Relaxed structures from a DFT study of N on O's site in a stack of amorphous HfO2 between TiN(001) electrodes with 5.2 more O per nm²

They can include metastable forms and reference structures, such as a clean host or a free molecule. Learned potentials proposed many of the starting structures, and made any amorphous part.

A periodic cell (Hf53N66O117Ti65), relaxed in r2SCAN:
301
Lattice="10.79 0 0 0 10.79 0 0.7237 -0.3621 28.615" pbc="T T T"
Ti 10.045 3.134 0.036
N 2.067 10.215 0.02
Ti 4.304 10.671 0.019
N 3.857 1.914 0.125
N 9.642 5.21 0.082
N 2.968 6.072 0.111
N 7.167 6.883 0.123
Ti 2.45 8.164 0.051
N 8.818 9.369 0.117
N 6.308 0.26 0.2
N 10.43 1.093 0.219
N 7.949 2.73 0.221
N 1.323 3.544 0.191
N 5.506 4.401 0.176
N 0.48 7.715 0.155
N 4.727 8.577 0.169
Ti 6.346 0.278 2.229
N 8.38 0.661 2.212
Ti 10.416 1.04 2.231
N 1.74 1.49 2.179
Ti 3.861 1.914 2.221
N 5.899 2.322 2.216
Ti 7.937 2.725 2.227
N 10.036 3.153 2.195
Ti 1.337 3.547 2.248
N 3.41 3.985 2.175
Ti 5.498 4.383 2.228
N 7.563 4.814 2.194
Ti 9.622 5.243 2.241
N 0.908 5.641 2.186
Ti 2.978 6.058 2.219
N 5.072 6.482 2.186
Ti 7.173 6.892 2.232
N 9.208 7.303 2.186
Ti 0.446 7.749 2.214
N 2.561 8.149 2.156
Ti 4.68 8.566 2.203
N 6.742 8.971 2.191
Ti 8.823 9.385 2.213
N 0.069 9.799 2.233
Ti 2.09 10.223 2.201
N 4.226 10.629 2.169
N 6.305 0.256 4.35
N 10.45 1.083 4.348
Ti 1.743 1.494 4.31
N 3.818 1.912 4.336
Ti 10.034 3.147 4.316
N 1.327 3.57 4.343
Ti 3.409 3.978 4.309
N 5.476 4.396 4.34
Ti 7.552 4.807 4.337
N 9.624 5.231 4.324
Ti 0.906 5.641 4.311
N 2.984 6.059 4.31
Ti 5.059 6.479 4.327
N 7.136 6.893 4.319
Ti 9.21 7.312 4.347
N 0.487 7.726 4.319
Ti 2.571 8.147 4.31
N 4.643 8.558 4.319
Ti 6.716 8.978 4.341
N 8.793 9.388 4.33
N 2.149 10.218 4.307
Ti 4.226 10.635 4.29
Ti 8.375 0.672 4.363
Ti 5.894 2.32 4.355
N 7.96 2.738 4.351
Ti 10.855 9.811 4.362
Ti 1.333 3.56 6.433
Ti 5.475 4.37 6.435
Ti 9.632 5.206 6.428
Ti 2.972 6.023 6.403
Ti 7.139 6.891 6.416
Ti 0.477 7.728 6.414
N 2.559 8.141 6.441
Ti 4.637 8.586 6.418
Ti 8.765 9.413 6.437
Ti 2.17 10.255 6.431
N 4.225 10.633 6.419
Ti 6.272 0.271 6.475
N 8.375 0.675 6.489
Ti 10.46 1.112 6.454
N 1.743 1.51 6.473
Ti 3.814 1.913 6.478
N 5.885 2.325 6.498
Ti 7.963 2.728 6.472
N 10.041 3.157 6.462
N 3.404 3.978 6.466
N 7.546 4.813 6.475
N 0.903 5.643 6.456
N 5.054 6.474 6.451
N 9.205 7.317 6.478
N 6.703 8.977 6.497
N 10.862 9.812 6.483
N 2.96 6.026 8.444
N 10.497 1.107 8.52
N 3.798 1.924 8.521
N 7.945 2.752 8.516
N 1.343 3.574 8.549
N 9.602 5.238 8.468
N 7.144 6.89 8.455
N 0.481 7.749 8.502
N 4.598 8.537 8.544
N 8.761 9.392 8.538
N 2.136 10.229 8.458
N 6.309 0.253 8.563
N 5.506 4.399 8.586
Ti 5.046 6.459 8.617
Ti 2.53 8.117 8.573
Ti 7.587 4.832 8.713
Ti 0.909 5.617 8.737
Ti 9.187 7.344 8.663
Ti 6.706 8.96 8.72
Ti 10.888 9.859 8.68
Ti 8.373 0.674 8.827
Ti 1.76 1.535 8.839
Ti 5.88 2.3 8.883
Ti 10.034 3.154 8.883
Ti 3.384 4.003 8.874
Ti 4.195 10.612 8.971
O 4.956 6.42 10.435
O 2.505 7.98 10.42
O 8.578 0.821 10.541
O 0.629 5.788 10.492
O 11.039 9.81 10.523
O 5.617 2.415 10.649
O 9.94 3.403 10.582
O 7.592 4.925 10.582
O 9.307 7.36 10.556
O 6.461 8.626 10.561
O 1.947 1.504 10.687
O 3.666 3.96 10.651
N 4.112 10.454 10.705
Hf 4.374 8.394 11.206
Hf 5.678 4.606 11.286
Hf 0.611 7.842 11.338
Hf 9.629 5.191 11.668
Hf 3.802 2.07 12
Hf 7.954 8.375 11.957
Hf 1.097 0.201 12.06
O 7.411 10.323 12.424
Hf 8.507 1.254 12.506
O 7.404 2.838 12.602
O 1.651 9.124 12.63
O 10.915 6.514 12.739
O 9.768 8.846 12.67
O 5.601 5.923 12.792
O 8.337 6.434 12.845
O 10.495 1.273 12.932
O 3.096 6.908 12.903
O 2.454 3.468 12.989
O 4.892 3.595 12.992
O 4.651 9.002 13.045
O 2.616 0.873 13.176
O 10.063 4.091 13.196
O 5.042 1.118 13.588
Hf 3.502 5.2 13.786
O 7.086 8.26 13.809
Hf 6.18 10.105 14.082
Hf 0.816 3.381 14.186
Hf 9.771 7.443 14.182
Hf 2.915 8.561 14.23
Hf 6.371 2.741 14.38
O 7.582 1.021 14.491
Hf 6.654 6.298 14.465
O 7.39 4.46 14.77
O 1.735 5.014 14.945
O 0.831 7.801 14.964
Hf 3.387 0.919 15.196
O 1.944 10.127 15.226
O 4.878 5.332 15.259
O 4.465 9.851 15.301
O 9.312 8.894 15.528
O 1.787 2.127 15.588
O 8.58 6.464 15.584
O 3.245 7.197 15.674
O 10.253 3.357 15.85
O 10.159 0.68 15.862
O 4.838 2.392 15.856
O 6.909 9.919 16.055
O 6.219 7.355 16.259
Hf 11.082 9.582 16.268
O 7.461 2.681 16.447
Hf 8.748 4.513 16.384
Hf 8.272 0.71 16.549
Hf 1.433 6.523 16.551
Hf 11.219 2.01 17.146
Hf 4.608 6.407 17.136
Hf 7.95 8.216 17.08
O 3.602 0.43 17.216
O 10.528 5.563 17.186
Hf 5.151 9.829 17.336
O 0.73 8.091 17.538
Hf 5.726 2.745 17.665
O 0.852 0.078 17.846
O 5.834 4.751 17.83
O 9.056 9.9 17.764
O 6.489 0.781 17.913
O 2.769 5.808 17.913
O 4.161 8.246 17.949
O 9.423 1.667 18.154
O 8.47 4.307 18.348
O 8.213 6.672 18.327
O 6.611 8.913 18.547
O 1.785 2.24 18.635
Hf 2.693 0.429 19.043
Hf 9.996 5.886 19.104
O 4.564 2.067 19.22
O 10.727 3.937 19.442
O 4.971 6.401 19.424
Hf 10.14 10.501 19.414
O 4.602 10.279 19.472
O 6.867 2.839 19.643
Hf 6.913 5.45 19.599
Hf 8.928 2.847 19.863
O 9.723 8.38 19.864
Hf 6.33 0.662 19.985
Hf 2.947 6.105 20.019
O 0.948 6.539 20.012
O 1.359 9.917 19.988
O 2.975 4.111 20.174
Hf 5.282 8.346 20.184
O 8.36 0.654 20.344
O 10.631 1.513 20.495
Hf 1.306 2.966 20.617
O 8.71 5.054 20.64
O 7.172 7.271 20.596
O 3.078 8.014 20.795
O 2.709 1.356 20.873
Hf 4.492 3.027 21.02
Hf 0.811 8.326 21.069
O 5.702 4.625 21.347
O 6.448 9.742 21.263
Hf 8.511 8.478 21.58
O 10.196 9.902 21.576
O 5.566 1.432 21.749
O 8.931 2.872 21.975
O 0.609 4.306 22.045
O 9.887 7.144 22.14
O 5.242 7.413 22.145
O 3.013 5.909 22.155
Hf 9.598 0.956 22.356
O 3.898 9.993 22.425
O 3.071 2.989 22.592
Hf 9.447 4.989 22.653
Hf 2.747 0.817 22.872
O 0.723 1.422 23.003
Hf 3.497 7.858 23.05
O 1.42 8.369 23.02
O 8.166 10.294 22.954
Hf 5.835 -0.169 23.124
Hf 5.88 5.628 23.143
O 7.746 5.966 23.21
Hf 2.023 4.732 23.462
O 4.247 1.139 24.227
O 6.41 3.756 24.244
O 10.889 5.738 24.19
O 6.855 1.105 24.392
O 9.3 3.873 24.415
O 3.942 4.527 24.417
O 6.561 9.199 24.449
O 9.454 1.173 24.531
O 1.858 -0.04 24.568
O 2.408 6.61 24.617
O 4.964 6.805 24.571
O 9.648 8.828 24.61
Hf 11.223 7.718 24.722
O 4 9.067 24.695
O 1.227 3.365 24.862
Hf 4.853 2.834 25.09
Hf 8.3 10.169 25.109
Hf 11.405 1.475 25.196
Hf 7.912 2.619 25.225
Hf 10.485 4.616 25.944
Hf 5.565 8.273 25.935
Hf 3.657 5.784 26.065
Hf 2.934 9.931 26.099
O 1.207 8.832 26.355
O 6.213 2.515 26.555
O 10.145 6.663 26.569
O 10.203 -0.219 26.744
O 8.065 0.99 26.743
O 2.241 1.056 26.743
O 8.459 4.215 26.726
O 7.487 8.81 26.728
O 10.614 2.672 26.796
O 4.01 3.778 26.765
O 1.672 5.251 26.759
O 5.666 6.253 26.801
O 3.569 7.802 26.822
O 4.925 10.148 26.79
Ti 11.32 9.55 28.028
Ti 9.099 0.39 28.217
Ti 6.696 1.91 28.222
Ti 9.974 6.879 28.359
Ti 8.255 4.433 28.504
Ti 7.503 8.614 28.543
Ti 2.42 1.154 28.575
Ti 4.154 3.579 28.594
Ti 1.648 5.242 28.588
Ti 5.849 6.121 28.593

A periodic cell (Hf53N66O117Ti65), relaxed in r2SCAN:
301
Lattice="10.79 0 0 0 10.79 0 0.7237 -0.3621 28.615" pbc="T T T"
Ti 10.091 3.123 0.044
N 2.104 10.207 0.012
Ti 4.342 10.66 0.017
N 3.893 1.904 0.126
N 9.681 5.203 0.074
N 3.008 6.061 0.099
N 7.207 6.872 0.119
Ti 2.511 8.159 0.063
N 8.859 9.362 0.106
N 6.345 0.246 0.198
N 10.473 1.082 0.219
N 7.989 2.717 0.218
N 1.363 3.537 0.191
N 5.544 4.396 0.177
N 0.518 7.703 0.154
N 4.756 8.566 0.157
Ti 6.394 0.256 2.23
N 8.425 0.646 2.202
Ti 10.455 1.032 2.229
N 1.782 1.48 2.181
Ti 3.905 1.901 2.223
N 5.94 2.308 2.206
Ti 7.979 2.704 2.218
N 10.079 3.14 2.191
Ti 1.38 3.539 2.243
N 3.452 3.975 2.17
Ti 5.541 4.376 2.218
N 7.607 4.801 2.186
Ti 9.665 5.226 2.236
N 0.952 5.63 2.182
Ti 3.023 6.052 2.209
N 5.115 6.468 2.179
Ti 7.21 6.883 2.22
N 9.254 7.29 2.181
Ti 0.501 7.733 2.202
N 2.603 8.136 2.156
Ti 4.71 8.551 2.205
N 6.785 8.956 2.181
Ti 8.875 9.377 2.207
N 0.112 9.787 2.225
Ti 2.128 10.203 2.203
N 4.266 10.617 2.177
N 6.357 0.237 4.335
N 10.497 1.066 4.343
Ti 1.787 1.479 4.311
N 3.863 1.898 4.32
Ti 5.936 2.309 4.347
N 8.011 2.723 4.34
Ti 10.09 3.142 4.309
N 1.372 3.557 4.341
Ti 3.442 3.96 4.302
N 5.524 4.376 4.318
Ti 7.612 4.794 4.326
N 9.676 5.216 4.32
Ti 0.946 5.632 4.311
N 3.03 6.045 4.311
Ti 5.112 6.461 4.33
N 7.19 6.874 4.304
Ti 9.262 7.29 4.342
N 0.538 7.709 4.327
Ti 2.61 8.128 4.28
N 4.691 8.538 4.321
Ti 6.778 8.952 4.318
N 8.842 9.37 4.319
N 2.194 10.199 4.303
Ti 4.276 10.617 4.311
Ti 8.419 0.655 4.356
Ti 0.112 9.785 4.36
Ti 6.382 0.254 6.43
Ti 10.492 1.108 6.447
Ti 3.857 1.938 6.406
Ti 1.374 3.554 6.434
Ti 5.536 4.342 6.404
Ti 9.685 5.177 6.418
Ti 3.015 6.019 6.429
N 5.114 6.444 6.435
Ti 7.204 6.881 6.396
Ti 0.562 7.701 6.442
Ti 4.674 8.527 6.388
Ti 8.839 9.396 6.419
Ti 2.162 10.207 6.404
N 8.431 0.657 6.493
N 1.785 1.495 6.476
N 5.938 2.299 6.474
Ti 8.01 2.706 6.459
N 10.092 3.143 6.465
N 3.45 3.963 6.467
N 7.605 4.787 6.463
N 0.954 5.627 6.471
N 9.269 7.295 6.478
N 2.613 8.118 6.462
N 6.77 8.951 6.471
N 10.907 9.79 6.483
N 4.278 10.615 6.459
N 3.028 6.001 8.446
N 7.219 6.841 8.428
N 2.171 10.23 8.428
N 6.335 0.227 8.548
N 10.541 1.1 8.532
N 3.854 1.868 8.497
N 7.994 2.729 8.513
N 9.653 5.211 8.474
Ti 5.176 6.321 8.5
N 0.549 7.734 8.544
N 4.747 8.481 8.499
N 8.826 9.38 8.532
Ti 4.256 10.644 8.489
N 1.391 3.551 8.568
N 5.557 4.322 8.563
Ti 9.232 7.295 8.644
Ti 10.909 9.826 8.646
Ti 7.659 4.78 8.684
Ti 2.654 8.169 8.735
Ti 6.852 8.932 8.734
Ti 8.418 0.687 8.803
Ti 1.818 1.485 8.784
Ti 3.413 3.969 8.847
Ti 0.954 5.622 8.755
Ti 5.883 2.27 8.895
Ti 10.099 3.136 8.896
N 4.225 9.059 9.678
O 5.096 6.243 10.353
O 8.573 0.852 10.543
O 0.576 5.734 10.507
O 6.604 8.565 10.505
O 11.048 9.815 10.519
O 9.947 3.376 10.61
O 7.623 4.898 10.588
O 9.308 7.351 10.575
O 2.441 7.706 10.575
O 2.119 1.359 10.706
O 5.527 2.356 10.676
O 3.663 3.959 10.659
Hf 5.743 4.491 11.33
Hf 0.542 7.831 11.317
Hf 4.293 7.684 11.542
Hf 9.584 5.203 11.618
Hf 7.946 8.442 11.97
Hf 1.001 0.219 12.062
Hf 3.615 2.287 12.11
O 7.383 10.418 12.42
Hf 8.411 1.402 12.455
O 7.218 2.976 12.548
O 1.603 9.177 12.647
O 5.473 6.144 12.722
O 10.884 6.511 12.747
O 9.764 8.877 12.703
O 10.406 1.36 12.928
O 8.285 6.5 12.865
O 2.986 6.899 12.934
O 4.492 9.136 12.886
O 2.335 3.597 13.042
O 4.8 3.751 13.078
O 2.475 0.981 13.219
O 9.937 4.11 13.2
O 4.917 1.222 13.588
O 6.916 8.329 13.745
Hf 3.352 5.266 13.992
Hf 6.081 10.187 14.009
Hf 0.642 3.346 14.196
Hf 9.769 7.447 14.177
Hf 2.821 8.658 14.251
Hf 6.265 2.837 14.43
Hf 6.624 6.355 14.428
O 7.49 1.139 14.456
O 7.375 4.511 14.734
O 1.565 5 15.019
O 0.814 7.849 14.983
Hf 3.303 0.978 15.228
O 4.374 9.873 15.238
O 4.914 5.28 15.273
O 1.869 10.172 15.258
O 3.198 7.043 15.512
O 9.249 8.916 15.502
O 1.701 2.165 15.623
O 8.534 6.513 15.579
O 10.087 0.721 15.863
O 4.755 2.434 15.89
O 10.151 3.377 15.864
O 6.829 9.978 15.996
O 6.176 7.374 16.205
Hf 10.986 9.62 16.281
O 7.373 2.742 16.448
Hf 8.674 4.57 16.402
Hf 8.191 0.76 16.527
Hf 1.367 6.545 16.585
Hf 4.572 6.422 17.11
Hf 7.892 8.239 17.059
O 3.549 0.444 17.213
Hf 11.143 2.052 17.196
O 10.474 5.585 17.199
Hf 5.088 9.834 17.305
O 0.644 8.12 17.542
Hf 5.671 2.766 17.703
O 4.011 8.27 17.722
O 8.987 9.921 17.747
O 0.771 0.11 17.857
O 6.449 0.804 17.913
O 5.778 4.775 17.864
O 2.736 5.824 17.893
O 9.335 1.696 18.147
O 8.173 6.695 18.305
O 8.41 4.332 18.366
O 6.511 8.888 18.503
O 1.754 2.247 18.638
Hf 2.637 0.423 19.047
Hf 9.946 5.906 19.129
O 4.519 2.052 19.237
O 10.685 3.937 19.428
O 4.923 6.489 19.384
Hf 10.076 10.495 19.422
O 4.552 10.255 19.451
Hf 6.866 5.487 19.61
O 6.811 2.849 19.657
Hf 8.88 2.862 19.873
O 9.67 8.383 19.871
Hf 6.282 0.67 19.991
Hf 2.92 6.115 20.02
O 0.924 6.554 19.991
O 1.306 9.908 19.975
O 2.95 4.116 20.147
O 8.313 0.669 20.342
Hf 5.245 8.375 20.262
O 10.591 1.518 20.482
Hf 1.281 2.967 20.625
O 8.669 5.071 20.646
O 7.14 7.3 20.598
O 3.058 8.026 20.788
O 2.658 1.341 20.867
Hf 4.464 3.044 21.024
Hf 0.78 8.325 21.082
O 5.662 4.663 21.334
O 6.427 9.766 21.273
Hf 8.489 8.476 21.619
O 10.156 9.902 21.579
O 5.523 1.441 21.752
O 8.909 2.885 21.978
O 0.587 4.318 22.036
O 2.984 5.915 22.142
O 9.883 7.138 22.119
O 5.218 7.422 22.158
Hf 9.578 0.967 22.364
O 3.877 9.994 22.409
O 3.017 3.001 22.549
Hf 9.439 4.995 22.668
Hf 2.726 0.815 22.87
O 0.705 1.402 22.998
O 1.403 8.365 23.025
O 8.146 10.315 22.964
Hf 3.474 7.861 23.071
Hf 5.807 -0.157 23.163
Hf 5.874 5.616 23.169
O 7.735 6 23.2
Hf 2.013 4.731 23.467
O 4.232 1.161 24.208
O 10.897 5.739 24.186
O 6.427 3.78 24.252
O 6.821 1.135 24.405
O 9.302 3.885 24.416
O 3.948 4.509 24.399
O 6.574 9.198 24.448
O 9.446 1.18 24.53
O 1.866 -0.048 24.57
O 2.417 6.613 24.614
O 4.965 6.804 24.571
O 9.653 8.827 24.595
O 4.035 9.088 24.68
O 1.222 3.348 24.844
Hf 11.225 7.713 24.766
Hf 4.887 2.827 25.106
Hf 8.308 10.164 25.121
Hf 11.405 1.452 25.217
Hf 7.932 2.623 25.247
Hf 10.506 4.608 25.953
Hf 5.589 8.267 25.95
Hf 3.677 5.778 26.067
Hf 2.957 9.926 26.106
O 1.233 8.827 26.361
O 6.245 2.524 26.571
O 10.18 6.664 26.56
O 10.248 -0.201 26.731
O 2.274 1.049 26.739
O 8.085 0.976 26.738
O 8.492 4.206 26.728
O 1.7 5.24 26.748
O 7.511 8.804 26.721
O 10.643 2.666 26.797
O 4.037 3.774 26.758
O 5.697 6.242 26.787
O 3.599 7.8 26.806
O 4.954 10.148 26.784
Ti 11.363 9.546 28.048
Ti 9.138 0.383 28.214
Ti 6.729 1.896 28.241
Ti 10.012 6.875 28.367
Ti 8.296 4.426 28.516
Ti 2.464 1.139 28.578
Ti 4.186 3.57 28.597
Ti 1.682 5.239 28.586
Ti 5.888 6.11 28.581
Ti 7.535 8.611 28.552
